Relaxed structures from a DFT study of interstitial H in amorphous InGaZnO4 of low density (4.75 g/cm³)

They can include metastable forms and reference structures, such as a clean host or a free molecule. Learned potentials proposed many of the starting structures, and made any amorphous part.

A periodic cell (Ga24HIn24O96Zn24, charge +1), relaxed in r2SCAN:
169
Lattice="13.9184 0 0 0 13.9184 0 0 0 13.9184" pbc="T T T"
O 6.31 2.164 0.075
O 1.558 6.259 0.24
In 0.283 4.456 0.412
Ga 10.335 10.751 0.425
O 12.204 11.556 0.432
O 9.768 12.572 0.477
O 5.823 11.817 0.595
O 0.513 0.263 0.723
O 13.25 8.678 0.669
In 0.293 10.52 0.771
O 8.926 2.649 0.855
In 6.025 0.134 0.964
O 11.351 0.847 0.997
O 6.606 5.165 1.088
O 12.918 2.971 1.257
In 10.841 3.106 1.328
O 10.452 7.042 1.338
In 7.035 10.37 1.331
Zn 7.232 3.36 1.501
Ga 13.116 1.179 1.623
O 4.621 7.838 1.646
In 0.595 7.375 1.797
O 7.47 8.448 1.847
Zn 9.702 0.021 1.851
O 13.47 5.614 1.946
O 2.43 12.383 1.917
O 1.891 9.122 2.117
O 10.388 10.12 2.191
O 7.803 0.343 2.335
Zn 11.733 5.96 2.427
In 6.349 6.735 2.421
Zn 11.976 11.561 2.405
O 13.818 11.138 2.722
In 9.349 8.036 2.768
Ga 3.58 8.799 2.793
O 5.31 13.307 2.932
O 10.747 4.313 3.047
O 7.85 11.443 2.969
Ga 3.87 12.191 3.026
O 10.648 12.697 3.179
O 13.359 0.571 3.32
O 4.564 10.432 3.277
O 7.221 3.232 3.409
O 8.251 6.245 3.538
In 0.84 12.922 3.467
Ga 7.031 12.97 3.528
O 10.348 1.591 3.744
Zn 0.733 9.656 3.727
Ga 9.548 11.088 3.697
O 13.853 7.946 3.751
H 10.68 2.505 3.86
O 5.463 5.726 4.016
O 10.924 6.896 4.037
In 8.272 1.682 4.163
Ga 9.789 5.403 4.175
O 9.123 9.321 4.348
O 3.585 8.123 4.503
O 2.731 12.668 4.48
In 11.771 13.785 4.623
Zn 12.242 8.071 4.716
In 7.048 4.652 4.902
Ga 5.268 9.944 4.981
O 7.539 13.841 5.021
O 13.407 12.544 5.086
O 6.33 8.424 5.199
O 10.047 11.54 5.428
O 1.324 10.238 5.466
O 6.817 10.898 5.59
O 9.115 4.61 5.658
In 5.034 6.8 5.722
Ga 7.898 9.294 5.694
O 12.137 9.488 5.93
Ga 2.63 11.556 5.907
O 7.528 2.428 6.106
O 4 10.358 6.209
Zn 13.423 10.978 6.168
O 10.79 0.355 6.334
In 2.546 8.661 6.28
Ga 10.607 10.194 6.587
O 6.421 5.535 6.706
In 6.791 0.637 6.9
Zn 9.668 12.81 6.878
O 5.297 12.98 6.999
O 9.071 9.25 7.1
O 3.774 7.302 7.226
Ga 6.658 11.739 7.233
In 8.805 3.497 7.359
O 2.27 12.119 7.595
O 7.967 12.977 7.671
Zn 11.258 1.07 7.987
O 13.608 11.159 8.046
O 10.581 11.367 8.097
Zn 3.812 13.072 8.106
O 1.935 9.066 8.228
O 10.214 2.543 8.415
O 6.925 10.464 8.525
Zn 6.458 5.469 8.608
Ga 1.36 10.761 8.607
O 6.062 1.276 8.703
Zn 8.897 10.335 8.769
Zn 3.594 8.249 8.976
Zn 12.281 12.124 9.026
O 7.752 3.817 9.126
O 12.259 0.183 9.284
O 5.13 4.226 9.37
Ga 6.249 2.826 9.647
O 3.593 13.864 9.795
O 4.276 9.857 9.925
Zn 5.619 0.042 10.137
O 7.201 6.622 10.061
Ga 5.948 10.523 10.074
O 4.423 6.975 10.168
O 0.56 2.078 10.264
Zn 9.803 2.927 10.26
Zn 2.345 1.3 10.358
O 1.717 11.042 10.391
O 9.508 9.911 10.515
Ga 12.755 1.405 10.557
O 9.937 4.938 10.632
In 3.936 5.005 10.816
O 12.531 11.212 10.76
O 6.124 12.224 10.761
O 11.74 2.89 10.88
O 1.963 5.612 10.896
Ga 5.891 7.568 11.036
Zn 2.667 12.602 10.958
O 3.121 2.901 11.125
Ga 8.384 5.718 11.111
O 5.885 1.788 11.248
In 1.122 3.762 11.348
O 6.641 9.248 11.293
Ga 10.875 10.845 11.29
Zn 3.199 10.015 11.56
Zn 0.226 10.594 11.564
In 11.714 4.827 11.694
O 8.867 2.05 11.76
O 13.845 8.629 11.839
O 10.247 12.49 11.827
O 1.958 0.195 12.099
In 8.572 9.016 12.117
O 12.913 0.603 12.243
O 7.481 4.551 12.243
In 1.296 7.077 12.231
O 13.65 5.026 12.321
O 3.727 11.756 12.398
Ga 7.293 1.524 12.469
O 11.577 6.874 12.51
O 8.759 7.006 12.521
O 2.869 8.439 12.559
Zn 5.602 12.155 12.626
In 4.33 2.304 12.814
O 4.569 4.4 12.774
O 5.674 6.999 12.798
Zn 8.594 12.503 12.834
O 10.905 9.639 12.856
Ga 0.619 1.093 13.005
Zn 8.96 3.526 13.038
Ga 12.394 8.43 12.954
O 7.116 13.668 12.987
O 1.126 11.415 13.139
O 1.205 2.836 13.283
Ga 6.115 5.26 13.273
In 11.562 13.331 13.298
O 10.555 4.585 13.55
Ga 10.159 6.44 13.605
O 8.467 10.449 13.632
Zn 4.11 7.726 13.747
In 2.575 12.908 13.821
O 4.145 0.5 13.912

A periodic cell (Ga24HIn24O96Zn24, charge +1), relaxed in HSE06:
169
Lattice="13.9184 0 0 0 13.9184 0 0 0 13.9184" pbc="T T T"
O 6.319 2.156 0.057
O 1.526 6.264 0.228
In 0.265 4.468 0.407
Ga 10.359 10.757 0.434
O 12.207 11.579 0.458
O 9.779 12.573 0.506
O 5.876 11.802 0.573
O 0.488 0.288 0.745
O 13.273 8.692 0.655
In 0.273 10.542 0.763
In 6.029 0.126 0.932
O 8.925 2.702 0.864
O 11.348 0.865 1.03
O 6.574 5.171 1.083
O 12.899 2.994 1.267
In 10.834 3.136 1.321
In 7.081 10.37 1.325
O 10.449 7.021 1.359
Zn 7.216 3.371 1.51
Ga 13.109 1.213 1.649
O 4.63 7.854 1.655
In 0.589 7.381 1.789
O 7.474 8.447 1.846
Zn 9.716 0.009 1.897
O 13.473 5.623 1.94
O 2.43 12.41 1.902
O 1.897 9.097 2.124
O 10.391 10.129 2.202
O 7.789 0.343 2.317
In 6.342 6.739 2.405
Zn 11.976 11.541 2.438
Zn 11.743 5.945 2.467
O 13.837 11.144 2.711
In 9.338 8.01 2.774
Ga 3.577 8.784 2.812
O 5.295 13.292 2.883
O 7.845 11.447 2.972
Ga 3.854 12.188 3.019
O 10.744 4.291 3.07
O 10.661 12.687 3.224
O 13.371 0.597 3.341
O 4.536 10.431 3.305
O 7.186 3.237 3.425
O 8.25 6.227 3.522
In 0.835 12.932 3.456
Ga 7.01 12.977 3.495
O 13.83 7.942 3.732
Zn 0.732 9.643 3.71
Ga 9.534 11.072 3.708
O 10.294 1.573 3.794
H 10.625 2.489 3.843
O 5.466 5.752 4.003
O 10.916 6.877 4.062
In 8.222 1.681 4.16
Ga 9.783 5.391 4.183
O 9.087 9.3 4.331
O 3.542 8.083 4.505
O 2.711 12.658 4.466
In 11.795 13.798 4.629
Zn 12.251 8.037 4.746
In 7.034 4.679 4.89
Ga 5.273 9.962 4.998
O 7.454 13.859 4.993
O 13.405 12.527 5.055
O 6.304 8.429 5.225
O 9.999 11.493 5.445
O 1.315 10.216 5.458
O 6.82 10.883 5.615
O 9.082 4.636 5.669
In 5.009 6.801 5.709
Ga 7.891 9.277 5.702
O 12.127 9.475 5.938
Ga 2.607 11.538 5.886
O 7.551 2.401 6.113
O 3.976 10.347 6.193
Zn 13.418 10.969 6.164
In 2.539 8.653 6.277
O 10.872 0.302 6.367
Ga 10.596 10.163 6.594
O 6.383 5.53 6.686
In 6.776 0.636 6.892
Zn 9.704 12.79 6.895
O 5.309 12.97 7.031
O 9.071 9.202 7.099
O 3.75 7.285 7.21
Ga 6.689 11.753 7.242
In 8.812 3.488 7.34
O 2.261 12.113 7.568
O 7.984 13.008 7.638
Zn 11.305 1.12 7.981
O 13.617 11.175 8.037
O 10.582 11.335 8.097
Zn 3.781 13.092 8.078
O 1.935 9.066 8.215
O 10.243 2.586 8.388
O 6.958 10.486 8.535
Zn 6.458 5.455 8.595
Ga 1.362 10.758 8.594
O 6.033 1.275 8.681
Zn 8.922 10.286 8.78
Zn 3.595 8.225 8.963
Zn 12.292 12.132 9.028
O 7.74 3.798 9.085
O 12.267 0.2 9.295
O 5.122 4.217 9.365
Ga 6.24 2.818 9.618
O 3.564 13.865 9.781
O 4.305 9.816 9.925
Zn 5.591 0.044 10.12
O 7.208 6.619 10.054
Ga 5.96 10.516 10.065
Zn 9.811 2.949 10.241
O 4.428 6.954 10.17
O 0.551 2.094 10.283
Zn 2.333 1.309 10.37
O 1.732 11.037 10.374
O 9.529 9.917 10.541
Ga 12.75 1.412 10.578
O 9.944 4.963 10.626
O 12.538 11.196 10.746
O 6.094 12.219 10.746
In 3.932 4.991 10.805
O 11.732 2.897 10.879
O 1.969 5.601 10.922
Ga 5.895 7.564 11.021
Zn 2.655 12.608 10.964
Ga 8.402 5.75 11.117
O 5.891 1.789 11.229
O 3.117 2.897 11.152
O 6.66 9.24 11.279
Ga 10.896 10.851 11.316
In 1.122 3.761 11.37
Zn 3.213 10.016 11.543
Zn 0.24 10.588 11.547
O 8.858 2.074 11.749
In 11.711 4.83 11.687
O 13.872 8.616 11.834
O 10.284 12.492 11.87
O 1.934 0.19 12.115
In 8.574 9.026 12.115
In 1.332 7.088 12.232
O 12.899 0.623 12.27
O 7.503 4.592 12.25
O 13.633 4.997 12.317
Ga 7.295 1.52 12.447
O 3.72 11.759 12.399
O 11.599 6.876 12.522
O 8.796 7.034 12.518
O 2.894 8.44 12.555
Zn 5.599 12.145 12.614
O 4.593 4.398 12.746
In 4.359 2.31 12.806
O 5.691 7.012 12.788
Ga 12.42 8.43 12.943
O 10.949 9.655 12.871
Zn 8.619 12.516 12.859
Ga 0.61 1.101 13.027
Zn 8.962 3.539 13.033
O 7.129 13.67 12.968
O 1.121 11.418 13.143
O 1.184 2.845 13.3
Ga 6.12 5.273 13.262
In 11.57 13.35 13.341
O 10.563 4.598 13.54
Ga 10.184 6.452 13.612
O 8.502 10.439 13.634
Zn 4.146 7.754 13.748
In 2.58 12.908 13.811
O 4.159 0.5 13.882

A periodic cell (Ga24HIn24O96Zn24, charge -1), relaxed in r2SCAN:
169
Lattice="13.9184 0 0 0 13.9184 0 0 0 13.9184" pbc="T T T"
O 4.135 0.495 0.032
O 6.322 2.158 0.119
O 1.559 6.202 0.257
In 0.183 4.426 0.412
Ga 10.328 10.738 0.426
O 12.232 11.497 0.438
O 9.796 12.568 0.506
O 0.631 0.216 0.626
O 5.791 11.799 0.617
O 13.262 8.626 0.68
In 0.305 10.468 0.773
O 9.004 2.561 0.889
In 6.023 0.095 0.975
O 11.525 0.725 0.975
O 6.668 5.066 1.172
O 10.371 7.23 1.151
O 12.961 2.926 1.376
In 7.086 10.451 1.405
Ga 13.267 1.133 1.567
Zn 7.33 3.21 1.635
In 10.86 2.821 1.707
O 4.608 7.741 1.703
In 0.626 7.338 1.822
Zn 9.719 0.039 1.934
O 13.409 5.642 1.917
O 7.412 8.494 1.9
O 2.477 12.357 1.951
O 7.771 0.283 2.142
Zn 11.633 6.098 2.141
O 1.927 9.082 2.138
O 10.353 10.104 2.188
In 6.382 6.685 2.448
Zn 12.001 11.488 2.413
O 10.662 4.546 2.742
In 9.323 8.071 2.74
O 13.853 11.087 2.735
Ga 3.61 8.753 2.842
O 5.344 13.324 3.02
O 7.827 11.541 3.076
Ga 3.927 12.196 3.057
O 10.7 12.61 3.191
O 13.51 0.567 3.279
O 4.575 10.405 3.321
O 10.426 1.456 3.422
O 7.29 3.036 3.537
In 0.876 12.861 3.507
O 8.235 6.309 3.586
Ga 7.138 13.219 3.567
Ga 9.534 11.109 3.71
O 13.881 7.926 3.776
Zn 0.785 9.619 3.752
O 10.899 6.951 3.929
Ga 9.794 5.407 4.062
O 5.498 5.661 4.053
O 9.124 9.337 4.354
O 3.534 8.015 4.524
O 2.765 12.664 4.515
In 11.782 13.914 4.477
In 8.793 2.022 4.589
Zn 12.219 8.08 4.655
O 7.729 0.182 5.042
In 7.048 4.516 4.952
Ga 5.357 10.03 5.008
O 13.358 12.579 5.072
O 6.346 8.467 5.224
O 9.263 4.18 5.289
O 1.354 10.245 5.488
O 9.994 11.533 5.457
In 5.095 6.807 5.714
Ga 7.938 9.309 5.726
O 6.882 10.931 5.662
O 12.145 9.507 5.887
Ga 2.665 11.548 5.933
Zn 13.425 11.007 6.145
O 10.718 0.517 6.177
O 4.04 10.354 6.211
In 2.609 8.652 6.302
O 7.617 2.644 6.402
Ga 10.626 10.211 6.585
O 6.476 5.54 6.706
Zn 9.704 12.885 6.788
In 6.944 0.767 6.974
O 5.398 13.076 6.997
O 9.111 9.248 7.13
O 3.877 7.322 7.266
Ga 6.73 11.823 7.276
In 8.941 3.924 7.571
O 2.349 12.118 7.627
O 8.056 13.038 7.699
H 9.471 5.554 7.751
Zn 11.139 1.074 7.938
O 13.659 11.173 8.025
O 10.617 11.403 8.076
Zn 3.9 13.106 8.086
O 1.973 9.057 8.235
O 9.91 2.344 8.464
O 6.96 10.518 8.549
Zn 6.35 5.462 8.6
Ga 1.402 10.76 8.612
O 6.105 1.302 8.775
Zn 8.936 10.37 8.774
Zn 3.642 8.242 9.015
Zn 12.304 12.124 9.001
O 12.267 0.198 9.159
O 5.028 4.191 9.346
O 7.692 3.94 9.44
Ga 6.224 2.853 9.731
O 3.648 13.856 9.79
O 4.279 9.867 9.946
O 7.127 6.565 10.057
Ga 5.969 10.498 10.093
Zn 5.675 0.047 10.184
O 0.613 2.049 10.237
Zn 9.846 2.785 10.323
O 4.397 6.989 10.281
Zn 2.42 1.302 10.373
O 1.732 11.027 10.401
Ga 12.795 1.365 10.475
O 9.502 9.927 10.525
O 9.955 4.821 10.609
O 12.537 11.199 10.735
O 11.817 2.865 10.814
O 6.118 12.203 10.773
In 3.941 4.997 10.879
Ga 8.27 5.407 10.911
O 1.96 5.599 10.913
Zn 2.733 12.573 10.942
Ga 5.925 7.516 11.115
O 3.125 2.901 11.201
O 5.894 1.793 11.314
In 1.102 3.751 11.347
O 6.645 9.22 11.311
Ga 10.882 10.841 11.295
Zn 3.218 9.989 11.606
Zn 0.23 10.592 11.568
In 11.699 4.811 11.689
O 10.262 12.486 11.837
O 8.938 1.984 11.86
O 13.862 8.628 11.874
O 2.005 0.162 12.054
O 12.945 0.504 12.138
In 8.591 8.966 12.124
O 7.525 4.446 12.326
O 13.639 5.039 12.312
In 1.297 7.057 12.267
O 8.687 6.939 12.388
O 11.544 6.901 12.418
O 3.734 11.74 12.422
Ga 7.326 1.544 12.535
O 2.879 8.419 12.621
Zn 5.616 12.136 12.643
O 4.609 4.396 12.821
O 10.918 9.644 12.849
Ga 0.628 1.046 12.9
In 4.373 2.302 12.873
O 5.707 6.944 12.877
Zn 8.617 12.542 12.876
Ga 12.381 8.403 12.964
O 7.099 13.654 12.953
Zn 9.098 3.488 13.135
O 1.14 11.384 13.154
O 1.098 2.805 13.252
In 11.597 13.285 13.297
Ga 6.193 5.199 13.351
O 10.601 4.63 13.529
Ga 10.08 6.429 13.477
O 8.471 10.433 13.642
Zn 4.128 7.665 13.79
In 2.563 12.908 13.844

A periodic cell (Ga24HIn24O96Zn24, charge -1), relaxed in HSE06:
169
Lattice="13.9184 0 0 0 13.9184 0 0 0 13.9184" pbc="T T T"
O 4.145 0.502 0.006
O 6.326 2.151 0.079
O 1.524 6.213 0.233
In 0.155 4.436 0.406
Ga 10.356 10.754 0.432
O 12.237 11.531 0.461
O 9.811 12.576 0.522
O 0.622 0.241 0.642
O 5.834 11.793 0.599
O 13.303 8.655 0.651
In 0.285 10.508 0.763
In 6.027 0.094 0.945
O 9.007 2.632 0.941
O 11.525 0.734 1.019
O 6.594 5.066 1.176
O 10.443 7.227 1.2
O 12.941 2.939 1.392
In 7.115 10.455 1.398
Ga 13.27 1.156 1.595
Zn 7.285 3.228 1.624
O 4.626 7.739 1.724
In 10.855 2.816 1.767
In 0.624 7.349 1.803
O 13.439 5.646 1.924
O 7.418 8.505 1.873
O 2.478 12.379 1.939
Zn 9.726 0.018 1.969
O 7.761 0.275 2.121
O 1.94 9.048 2.158
O 10.362 10.12 2.192
Zn 11.673 6.086 2.261
Zn 12.004 11.477 2.443
In 6.388 6.681 2.457
In 9.327 8.075 2.722
O 13.872 11.095 2.724
O 10.697 4.527 2.818
Ga 3.616 8.733 2.861
Ga 3.918 12.186 3.049
O 5.332 13.312 2.98
O 7.832 11.544 3.064
O 10.709 12.603 3.231
O 13.517 0.574 3.3
O 4.56 10.398 3.338
O 10.392 1.447 3.461
O 7.171 3.003 3.524
O 8.251 6.35 3.485
In 0.879 12.866 3.506
Ga 7.115 13.209 3.535
O 13.842 7.926 3.747
Zn 0.778 9.603 3.737
Ga 9.526 11.103 3.723
O 10.875 6.934 3.991
Ga 9.736 5.411 4.058
O 5.517 5.666 4.078
O 9.1 9.329 4.332
In 8.7 2.01 4.517
O 3.549 8.004 4.541
O 2.756 12.644 4.503
In 11.801 13.908 4.495
Zn 12.221 8.042 4.704
O 7.686 0.176 5.007
In 6.944 4.418 5
Ga 5.35 10.001 5.016
O 13.369 12.554 5.048
O 9.142 4.172 5.234
O 6.344 8.447 5.253
O 1.357 10.214 5.478
O 9.962 11.492 5.475
In 5.104 6.791 5.744
Ga 7.941 9.294 5.723
O 6.872 10.9 5.663
O 12.143 9.492 5.912
Ga 2.66 11.521 5.915
Zn 13.432 10.992 6.147
O 10.818 0.432 6.227
O 4.03 10.331 6.206
In 2.609 8.638 6.302
O 7.579 2.601 6.363
Ga 10.623 10.187 6.598
O 6.44 5.494 6.728
Zn 9.732 12.859 6.815
In 6.907 0.737 6.94
O 5.385 13.043 6.983
O 9.112 9.214 7.127
O 3.85 7.297 7.256
Ga 6.734 11.812 7.263
In 8.933 3.897 7.518
O 2.347 12.107 7.598
H 9.458 5.533 7.663
O 8.046 13.043 7.659
Zn 11.204 1.114 7.943
O 13.673 11.185 8.023
O 10.619 11.378 8.085
Zn 3.869 13.142 8.05
O 1.972 9.054 8.223
O 9.965 2.385 8.419
Zn 6.444 5.396 8.642
O 6.977 10.527 8.552
Ga 1.411 10.756 8.599
O 6.021 1.26 8.716
Zn 8.95 10.336 8.779
Zn 3.637 8.213 9.007
Zn 12.321 12.136 9.003
O 12.288 0.21 9.19
O 7.692 3.826 9.331
O 5.035 4.175 9.345
Ga 6.209 2.808 9.662
O 3.596 13.86 9.768
O 4.303 9.821 9.953
O 7.157 6.559 10.097
Ga 5.972 10.491 10.079
Zn 5.625 0.034 10.162
O 0.58 2.082 10.268
Zn 9.759 2.863 10.271
O 4.404 6.963 10.279
Zn 2.381 1.313 10.371
O 1.751 11.024 10.385
Ga 12.761 1.397 10.506
O 9.519 9.945 10.546
O 9.943 4.902 10.584
O 12.547 11.193 10.726
O 11.749 2.877 10.795
O 6.083 12.193 10.757
In 3.94 4.976 10.851
O 1.97 5.596 10.941
Zn 2.709 12.588 10.951
Ga 8.367 5.61 11.082
Ga 5.914 7.519 11.105
O 3.113 2.895 11.21
O 5.89 1.774 11.273
O 6.66 9.215 11.297
Ga 10.904 10.857 11.313
In 1.107 3.76 11.376
Zn 0.248 10.595 11.548
Zn 3.234 10.004 11.601
In 11.685 4.803 11.662
O 8.915 2.026 11.851
O 13.904 8.625 11.854
O 10.297 12.497 11.871
O 1.976 0.172 12.064
In 8.586 9.017 12.126
O 12.92 0.557 12.181
O 13.608 4.99 12.308
In 1.349 7.083 12.265
O 7.57 4.526 12.356
O 11.593 6.912 12.422
O 8.773 7.013 12.435
O 3.721 11.759 12.427
Ga 7.315 1.535 12.492
O 2.923 8.429 12.626
Zn 5.607 12.135 12.633
In 4.389 2.301 12.847
O 4.63 4.385 12.778
Ga 0.619 1.072 12.921
O 5.73 6.957 12.87
Ga 12.423 8.419 12.94
O 10.962 9.666 12.858
Zn 8.64 12.559 12.892
O 7.107 13.653 12.93
Zn 9.101 3.49 13.158
O 1.134 11.402 13.153
O 1.1 2.822 13.279
Ga 6.181 5.206 13.346
In 11.603 13.315 13.334
O 10.602 4.654 13.497
Ga 10.173 6.458 13.521
O 8.502 10.445 13.645
Zn 4.175 7.694 13.804
In 2.558 12.927 13.841

A periodic cell (Ga24HIn24O96Zn24, charge +1), relaxed in r2SCAN:
169
Lattice="13.9184 0 0 0 13.9184 0 0 0 13.9184" pbc="T T T"
O 4.166 0.506 0.005
O 6.342 2.176 0.085
O 1.506 6.201 0.285
In 0.151 4.437 0.442
Ga 10.332 10.74 0.429
O 12.224 11.49 0.443
O 9.787 12.562 0.505
O 5.816 11.835 0.595
O 0.61 0.245 0.653
O 13.249 8.636 0.715
In 0.343 10.464 0.79
O 11.496 0.745 0.937
O 8.954 2.703 0.919
In 6.044 0.132 0.975
O 6.619 5.16 1.113
O 10.382 7.086 1.295
In 7.032 10.402 1.335
O 12.896 2.955 1.463
Zn 7.232 3.356 1.53
Ga 13.232 1.142 1.578
In 10.819 2.794 1.633
O 4.608 7.779 1.678
In 0.618 7.336 1.84
O 7.41 8.468 1.851
O 2.437 12.351 1.931
Zn 9.768 13.869 1.94
O 13.413 5.604 2.019
O 1.909 9.089 2.133
O 10.352 10.072 2.183
O 7.786 0.316 2.298
Zn 11.707 6.178 2.331
In 6.351 6.717 2.448
Zn 12.009 11.45 2.418
In 9.3 8.108 2.722
O 13.854 11.088 2.744
Ga 3.596 8.765 2.824
O 7.84 11.444 2.996
Ga 3.878 12.172 3.037
O 5.304 13.294 2.959
O 10.823 4.404 3.222
O 10.703 12.566 3.21
O 13.45 0.565 3.287
O 4.569 10.405 3.299
O 10.371 1.437 3.379
O 7.327 3.221 3.435
O 8.296 6.293 3.512
In 0.853 12.878 3.507
Ga 7.039 13.001 3.534
H 11.572 4.075 3.741
Ga 9.534 11.073 3.724
O 13.881 7.927 3.79
Zn 0.788 9.63 3.758
O 10.961 6.991 4.024
In 8.449 1.675 4.134
O 5.52 5.69 4.056
Ga 9.773 5.618 4.343
O 9.122 9.307 4.371
O 3.56 8.06 4.521
O 2.744 12.648 4.501
In 11.764 13.881 4.508
Zn 12.278 8.156 4.737
In 7.045 4.551 4.974
Ga 5.305 9.968 5.001
O 7.58 13.893 5.011
O 13.358 12.584 5.083
O 6.343 8.435 5.228
O 1.33 10.243 5.499
O 9.923 11.529 5.476
O 6.836 10.917 5.617
In 5.059 6.796 5.737
Ga 7.914 9.314 5.733
O 9.137 4.734 5.761
O 12.132 9.558 5.945
Ga 2.654 11.544 5.932
O 7.611 2.486 6.093
O 10.733 0.46 6.214
O 4.017 10.34 6.218
Zn 13.429 11.043 6.187
In 2.567 8.65 6.303
Ga 10.595 10.234 6.619
O 6.409 5.502 6.734
Zn 9.67 12.878 6.841
In 6.818 0.691 6.87
O 5.317 13.023 6.97
O 9.086 9.247 7.139
Ga 6.682 11.793 7.244
O 3.813 7.307 7.254
In 8.832 3.541 7.424
O 2.305 12.117 7.617
O 7.982 13.04 7.677
Zn 11.255 1.061 7.906
O 13.63 11.177 8.065
O 10.581 11.427 8.106
Zn 3.839 13.109 8.089
O 1.95 9.065 8.245
O 10.218 2.518 8.439
O 6.932 10.511 8.534
Zn 6.423 5.478 8.634
Ga 1.38 10.763 8.627
O 6.08 1.305 8.684
Zn 8.899 10.373 8.784
Zn 3.606 8.248 9.004
Zn 12.292 12.14 9.038
O 12.271 0.207 9.215
O 7.746 3.847 9.165
O 5.105 4.218 9.389
Ga 6.25 2.84 9.656
O 3.628 13.883 9.786
O 4.28 9.848 9.963
Zn 5.656 0.057 10.12
O 7.197 6.601 10.075
Ga 5.949 10.529 10.083
O 4.43 6.973 10.201
O 0.587 2.08 10.271
Zn 9.853 2.893 10.299
Zn 2.385 1.318 10.367
O 1.734 11.044 10.41
Ga 12.774 1.399 10.514
O 9.525 9.897 10.507
O 9.956 4.923 10.607
O 12.539 11.226 10.773
O 6.117 12.235 10.758
O 11.789 2.891 10.887
In 3.938 5.007 10.857
O 1.966 5.614 10.935
Zn 2.719 12.6 10.948
Ga 8.389 5.673 11.098
Ga 5.909 7.567 11.053
O 3.117 2.91 11.195
O 5.923 1.795 11.251
O 6.66 9.249 11.286
Ga 10.883 10.83 11.29
In 1.106 3.77 11.379
Zn 3.198 10.006 11.603
Zn 0.236 10.612 11.583
In 11.714 4.835 11.705
O 8.927 2.05 11.815
O 10.246 12.466 11.84
O 13.866 8.647 11.893
O 2.002 0.191 12.072
In 8.587 9.012 12.116
O 12.938 0.516 12.159
O 7.537 4.523 12.285
O 13.643 5.066 12.338
In 1.286 7.061 12.285
O 3.731 11.758 12.417
Ga 7.331 1.543 12.482
O 11.573 6.9 12.495
O 8.752 6.996 12.492
O 2.87 8.423 12.61
Zn 5.601 12.186 12.625
In 4.382 2.307 12.833
O 4.614 4.404 12.793
O 5.71 7 12.818
Ga 0.618 1.059 12.921
O 10.901 9.632 12.858
Zn 8.607 12.519 12.868
Ga 12.397 8.435 12.981
O 7.126 13.681 12.978
Zn 9.071 3.524 13.099
O 1.136 11.406 13.165
O 1.054 2.825 13.288
Ga 6.167 5.258 13.287
In 11.608 13.262 13.277
O 10.614 4.607 13.572
Ga 10.149 6.421 13.566
O 8.466 10.445 13.637
Zn 4.147 7.715 13.764
In 2.569 12.925 13.839
